Relaxed surfaces of SmSF (Amm2)

Miller indices refer to the conventional cell with roughly a = 3.9 Å, b = 3.9 Å, c = 34.5 Å. A slab's termination, or an adsorbate's site, needn't be the most stable one. Unless it was free, the lattice is the bulk crystal's, which may come from another functional.

A (115) slab (25 F, 25 S and 25 Sm atoms), relaxed in r2SCAN with the first 20 atoms held:
75
Lattice="5.4918 0 0 1.3374 18.6271 0 0 0 27.0979" pbc="T T F"
Sm 1.38 6.311 11.71
Sm 4.112 13.709 11.689
Sm 1.366 16.6 12.835
Sm 1.394 1.827 12.886
Sm 4.126 9.216 12.862
S 4.14 2.639 13.208
S 1.38 10.042 13.189
S 4.112 17.534 13.206
F 2.76 7.293 13.576
F 5.506 7.288 13.574
F 2.746 14.679 13.551
F 5.492 14.696 13.558
F 0.028 0.068 13.666
S 4.126 11.928 13.937
S 1.394 4.533 13.959
Sm 1.38 12.697 14.242
Sm 4.14 5.299 14.263
Sm 4.154 0.815 15.439
Sm 1.394 8.204 15.415
Sm 4.126 15.588 15.388
S 4.033 4.777 7.824
S 1.364 12.075 7.84
S 2.821 0.879 8.024
Sm 1.326 4.162 8.03
Sm 4.108 11.358 8.086
Sm 1.413 18.62 8.051
F 5.519 2.235 8.284
F 2.846 9.38 8.521
F 5.354 9.384 8.521
F 2.644 16.718 8.516
F 5.635 16.723 8.521
S 1.323 6.691 8.843
S 4.114 13.989 8.837
Sm 1.371 14.668 9.143
Sm 4.088 7.384 9.169
Sm 4.13 17.543 10.244
Sm 4.086 2.806 10.303
Sm 1.36 10.173 10.252
S 1.354 3.644 10.623
S 0.014 0.057 10.685
S 4.109 11.077 10.716
F 2.748 8.295 11.01
F 5.467 8.302 11.017
F 2.715 15.73 10.997
F 5.514 15.713 10.994
F 2.75 1.069 11.07
S 4.114 5.541 11.321
S 1.367 12.936 11.313
S 1.411 1.663 15.75
S 4.136 9.049 15.748
S 1.367 16.532 15.742
F 5.53 13.649 16.046
F 2.708 13.66 16.05
F 2.793 6.263 16.09
F 5.497 6.266 16.092
F 4.077 17.732 16.117
S 4.156 3.495 16.387
S 1.385 10.88 16.371
Sm 1.416 4.354 16.931
Sm 4.129 11.813 16.911
Sm 4.148 7.187 17.944
Sm 1.381 14.646 17.945
Sm 2.815 18.291 17.989
S 4.13 15.504 18.124
S 1.397 7.975 18.249
S 4.217 0.545 18.254
F 2.917 5.212 18.589
F 5.413 5.197 18.593
F 2.632 12.605 18.576
F 5.62 12.614 18.578
Sm 4.178 3.149 19.029
Sm 1.386 10.606 19.013
F 1.617 16.589 19.024
S 1.448 2.483 19.209
S 4.136 9.892 19.196

A (001) slab (5 F, 5 S and 5 Sm atoms), relaxed in r2SCAN with the first 5 atoms held:
15
Lattice="3.8732 0 0 0 3.8933 0 0 0 30.7474" pbc="T T F"
S 1.937 1.947 12.673
F 0 0 13.922
Sm 1.937 0 15.269
S 0 1.947 16.143
S 1.937 0 18.18
S 0 0 7.644
Sm 1.937 1.947 8.591
F 0 1.947 10.139
F 1.937 0 10.157
Sm 0 0 11.687
Sm 0 1.947 19.036
F 0 0 20.593
F 1.937 1.947 20.587
Sm 1.937 0 22.148
S 0 1.947 23.095

A (113) slab (20 F, 20 S and 20 Sm atoms), relaxed in r2SCAN with the first 23 atoms held:
60
Lattice="5.4918 0 0 -1.3943 17.7992 0 0 0 25.6835" pbc="T T F"
S 1.366 13.33 11.178
Sm 4.112 14.135 11.37
F 0 8.691 11.486
F 2.746 8.686 11.485
Sm 4.126 3.183 11.587
S 1.38 4.033 11.789
Sm 1.366 17.16 12.089
S 0.014 0.339 12.322
S 4.126 6.015 12.261
Sm 1.38 6.816 12.451
F 2.76 1.554 12.611
F 0 15.38 13.077
F 2.746 15.362 13.073
Sm 4.126 9.857 13.174
S 1.38 10.721 13.38
S 4.126 12.694 13.849
Sm 1.38 13.5 14.041
F 0.014 8.051 14.156
F 2.76 8.056 14.157
Sm 1.394 2.547 14.258
S 4.14 3.397 14.46
Sm 4.126 16.525 14.76
S 1.394 5.379 14.932
S 1.388 11.945 7.872
F 0.111 16.57 7.879
F 2.735 16.556 7.892
Sm 4.131 11.275 8.152
F 0.408 1.948 8.356
S 4.139 13.944 8.596
Sm 1.398 14.857 8.681
F -0.109 9.355 8.879
F 2.886 9.358 8.88
Sm 1.525 3.795 9.072
S 4.2 4.594 9.063
Sm -1.335 17.666 9.16
S 1.41 6.619 9.588
S 2.993 1.246 9.794
Sm 4.138 7.442 9.798
Sm 1.384 10.418 10.4
F 0.027 16.056 10.45
F 2.737 16.032 10.467
S 4.123 11.371 10.824
S 1.343 17.553 15.078
Sm 4.143 6.334 15.226
F -0.005 0.829 15.546
F 0.08 14.766 15.57
F 2.711 14.798 15.615
Sm 1.395 9.3 15.842
S 4.148 10.129 16.09
Sm 4.17 12.91 16.557
F 0.154 7.421 16.781
F 2.651 7.419 16.782
S 1.417 12.279 16.794
Sm 4.13 2.124 16.949
S 1.415 2.77 17.19
Sm 1.463 15.93 17.34
Sm 1.406 5.516 17.549
S 4.156 4.872 17.828
F 3.469 0.168 18.027
S 4.251 15.516 18.021

A (011) slab (15 F, 15 S and 15 Sm atoms), relaxed in r2SCAN with the first 17 atoms held:
45
Lattice="3.8933 0 0 0 17.424 0 0 0 26.7608" pbc="T T F"
F 0 2.237 11.332
S 1.947 4.444 11.579
Sm 1.947 7.287 11.897
F 0 8.878 12.075
S 1.947 11.276 12.343
Sm 1.947 14.115 12.661
F 0 15.711 12.839
S 1.947 0.78 13.118
Sm 0 3.36 13.407
S 0 6.253 13.73
F 1.947 8.658 13.999
Sm 0 10.178 14.169
S 0 13.077 14.493
F 1.947 15.477 14.762
Sm 0 16.99 14.931
F 0 1.806 15.182
S 1.947 4.014 15.428
F 0 7.589 6.922
S 1.947 4.391 7.658
Sm 1.947 6.97 7.91
F 0 14.785 7.911
S 1.947 11.456 8.424
Sm 1.947 14.062 8.8
S 1.947 1.133 9.283
Sm 0 3.579 9.463
S 0 6.637 9.891
F 1.947 9.049 10.188
Sm 0 10.581 10.269
S 0 13.438 10.729
F 1.947 15.801 10.764
Sm 0 0.045 10.933
Sm 1.947 6.762 15.835
F 0 8.505 16.188
S 1.947 10.856 16.151
Sm 1.947 13.607 16.526
F 0 15.517 16.899
S 1.947 0.57 16.985
Sm 0 3.104 17.121
S 0 5.786 17.635
Sm 0 10.184 18.027
S 0 12.872 18.384
Sm 0 17.015 18.75
F 1.947 9.545 18.993
F 0 1.788 19.079
F 1.947 16.454 19.766

A (001) slab (5 F, 5 S and 5 Sm atoms), relaxed in r2SCAN with the first 6 atoms held:
15
Lattice="3.8732 0 0 0 3.8933 0 0 0 30.7389" pbc="T T F"
S 1.937 1.947 12.567
S 0 0 14.596
Sm 1.937 1.947 15.424
F 1.937 0 17.03
F 0 1.947 17.012
Sm 0 0 18.533
S 0 0 7.651
Sm 1.937 1.947 8.598
F 1.937 0 10.158
F 0 1.947 10.153
Sm 0 0 11.711
S 1.937 1.947 19.511
F 0 0 20.773
Sm 1.937 0 22.146
S 0 1.947 23.079

A (113) slab (20 F, 20 S and 20 Sm atoms), relaxed in r2SCAN with the first 24 atoms held:
60
Lattice="5.4918 0 0 -1.3943 17.7992 0 0 0 26.1411" pbc="T T F"
S 4.097 13.965 11.174
Sm 1.352 14.77 11.365
F -0.014 9.321 11.48
F 2.732 9.327 11.482
Sm 1.366 3.818 11.583
S 4.112 4.668 11.785
Sm -1.394 17.795 12.085
S 2.746 0.974 12.318
S 1.366 6.65 12.256
Sm 4.112 7.451 12.447
F 0 2.19 12.607
F -0.014 15.997 13.068
F 2.732 16.015 13.073
Sm 1.366 10.492 13.17
S 4.112 11.356 13.376
S 1.366 13.33 13.845
Sm 4.112 14.135 14.037
F 0 8.691 14.153
F 2.746 8.686 14.152
Sm 4.126 3.183 14.254
S 1.38 4.033 14.456
Sm 1.366 17.16 14.756
S 4.126 6.015 14.928
S 0.014 0.339 14.989
S 4.03 12.569 7.846
F 2.949 17.213 8.019
Sm 1.309 11.892 8.148
S 1.239 14.661 8.459
F 3.137 2.674 8.553
Sm 3.985 15.285 8.77
F 0.076 10.024 8.868
F 2.573 10.007 8.876
S 1.405 5.272 9.01
Sm 4.214 4.624 9.098
Sm 3.013 0.644 9.453
S 4.114 7.34 9.542
S 0.28 1.749 9.741
Sm 1.357 8.086 9.819
F -0.013 16.683 10.295
Sm 4.084 11.042 10.454
F 2.749 16.604 10.492
S 1.346 12.038 10.78
F 2.731 1.591 15.18
Sm 1.383 6.929 15.29
F -0.033 15.371 15.607
F 2.758 15.312 15.731
Sm 4.091 9.863 15.854
S 1.302 10.716 16.04
S 3.985 12.658 16.555
Sm 1.209 13.487 16.621
F -0.109 7.972 16.823
F 2.873 8.004 16.811
Sm 1.495 2.459 16.961
S 4.217 3.337 17.086
Sm -1.181 16.639 17.381
S 1.513 17.48 17.482
Sm 4.156 6.025 17.561
S 1.434 5.373 17.793
F 0.023 14.793 18.137
F 0.373 0.903 18.219

A (128) slab (35 F, 35 S and 35 Sm atoms), relaxed in r2SCAN with the first 43 atoms held:
105
Lattice="8.6968 0 0 -0.8984 18.6534 0 0 0 27.3694" pbc="T T F"
S 3.486 9.388 11.565
S 6.091 11.601 11.612
F 4.348 13.985 11.591
F 5.229 6.819 11.66
F 5.211 18.118 11.804
S 6.954 15.467 11.932
Sm 4.366 1.278 12.011
Sm 0 12.735 12.092
Sm 0.862 16.723 12.363
S 6.972 2.369 12.508
F 7.834 7.137 12.467
S 0.88 4.575 12.559
F -0.88 18.458 12.602
Sm 6.091 8.945 12.676
Sm 3.486 5.721 13.033
S 0 10.032 13.175
S 2.605 12.246 13.222
F 0.862 14.63 13.201
F 1.743 7.464 13.269
F 2.623 0.11 13.413
S 3.468 16.112 13.541
Sm 0.88 1.923 13.621
Sm 5.211 13.379 13.702
Sm 6.073 17.368 13.972
S 3.486 3.014 14.118
F 4.348 7.781 14.076
F 5.229 0.449 14.211
S 6.091 5.219 14.169
Sm 2.605 9.59 14.286
Sm 0 6.366 14.643
S 5.211 10.677 14.784
S 7.816 12.89 14.832
F 6.073 15.275 14.811
F 6.954 8.109 14.879
F 7.834 0.754 15.023
Sm 6.091 2.568 15.231
S -0.018 16.757 15.151
Sm 1.725 14.024 15.312
Sm 2.587 18.012 15.582
S 0 3.658 15.728
F 0.862 8.426 15.686
F 1.743 1.094 15.821
S 2.605 5.864 15.778
S 2.716 2.721 7.64
S 4.438 10.23 8.371
Sm 5.1 3.781 8.491
F 3.483 5.692 8.505
F 3.13 17.039 8.607
S 5.261 13.995 8.736
Sm 2.821 0.243 8.837
Sm 6.876 11.256 9.11
S 7.825 3.298 9.21
F 5.971 5.829 9.236
S 5.289 1.158 9.336
Sm 7.564 15.374 9.354
F -0.133 17.745 9.394
Sm 4.494 7.693 9.536
F 6.061 17.141 9.476
Sm 1.714 4.405 9.758
F 7.925 13.214 9.804
S 0.916 10.892 9.908
S 7.014 8.658 9.984
F 0.181 6.175 10.08
S 1.537 14.877 10.293
Sm 7.747 0.647 10.413
Sm 3.475 12.045 10.396
Sm 4.145 16.01 10.47
F 2.617 6.636 10.751
S 1.717 1.722 10.889
S 4.307 3.95 11.02
F 2.518 17.876 11.012
Sm 0.834 8.32 11.128
Sm 7.042 5.117 11.332
Sm 7.737 10.206 16.029
Sm 5.276 6.998 16.213
S 1.787 11.327 16.316
F 2.604 15.868 16.349
S 4.367 13.575 16.499
F 4.465 1.356 16.62
F 3.477 8.616 16.587
S 5.165 17.386 16.736
Sm 6.983 14.728 16.893
Sm 2.762 3.283 17.191
F 5.908 9.089 17.257
Sm -0.773 18.646 17.251
S 5.39 4.289 17.404
S 7.807 6.607 17.358
Sm 4.383 10.959 17.618
Sm 1.617 7.69 17.798
S 0.758 14.213 17.997
F 0.131 9.483 18.114
S 6.962 11.991 18.119
F 7.073 1.406 18.243
F 0.866 2.145 18.175
F 7.509 16.639 18.166
Sm 8.054 4.044 18.257
S 1.705 17.882 18.272
Sm 3.197 15.261 18.483
Sm 4.99 0.36 18.738
F 2.633 9.626 18.839
Sm 0.985 11.607 18.84
F 3.742 2.166 19.009
S 1.721 5.166 19.041
S 3.347 12.68 19.654
F 4.212 16.976 19.743

A (111) slab (20 F, 20 S and 20 Sm atoms), relaxed in r2SCAN with the first 22 atoms held:
60
Lattice="5.4918 0 0 1.3658 17.3704 0 0 0 26.1621" pbc="T T F"
Sm 4.126 17.149 11.009
S 5.506 0.781 11.088
F 2.76 2.027 11.187
F 2.76 8.689 11.715
F 5.506 8.683 11.715
F 2.76 15.543 12.259
F 5.506 15.524 12.257
Sm 1.394 3.261 12.662
S 4.14 4.132 12.731
S 1.394 6.163 12.892
Sm 4.14 6.984 12.958
Sm 1.394 10.1 13.205
S 4.14 10.985 13.275
S 1.394 13.008 13.435
Sm 4.14 13.833 13.501
Sm 1.394 16.932 13.746
S 2.774 0.564 13.826
F 5.52 1.81 13.924
F 2.774 8.466 14.452
F 5.52 8.472 14.453
F 2.774 15.307 14.995
F 5.52 15.325 14.996
S 4.099 11.422 7.641
S 3.992 17.16 7.626
S 1.335 13.728 7.822
Sm 1.363 10.794 8.014
Sm 4.072 14.253 8.214
F 4.779 2.089 8.398
Sm 6.781 17.34 8.413
F 2.608 9.011 8.987
F 5.619 9.018 8.98
F 2.68 15.697 9.722
F 5.524 15.736 9.684
S 1.371 4.353 9.881
Sm 4.121 3.666 10.015
S 4.125 6.445 10.105
Sm 1.381 7.208 10.243
Sm 4.121 10.203 10.411
S 1.376 11.271 10.585
S 4.119 13.165 10.689
Sm 1.371 14.051 10.857
Sm 4.181 2.933 15.367
S 1.47 3.834 15.478
S 4.173 5.829 15.528
Sm 1.4 6.919 15.792
Sm 4.144 9.931 15.927
S 1.393 10.739 16.028
S 4.13 12.729 16.104
Sm 1.375 13.644 16.305
S 5.323 0.57 16.499
Sm 4.111 16.422 16.727
F 2.895 8.099 17.163
F 5.387 8.108 17.159
F 2.654 15.026 17.621
F 5.534 15.012 17.618
Sm 1.293 2.773 17.957
F 2.389 0.801 18.127
Sm 4.138 6.303 18.127
S 4.093 3.49 18.168
S 1.374 5.685 18.5
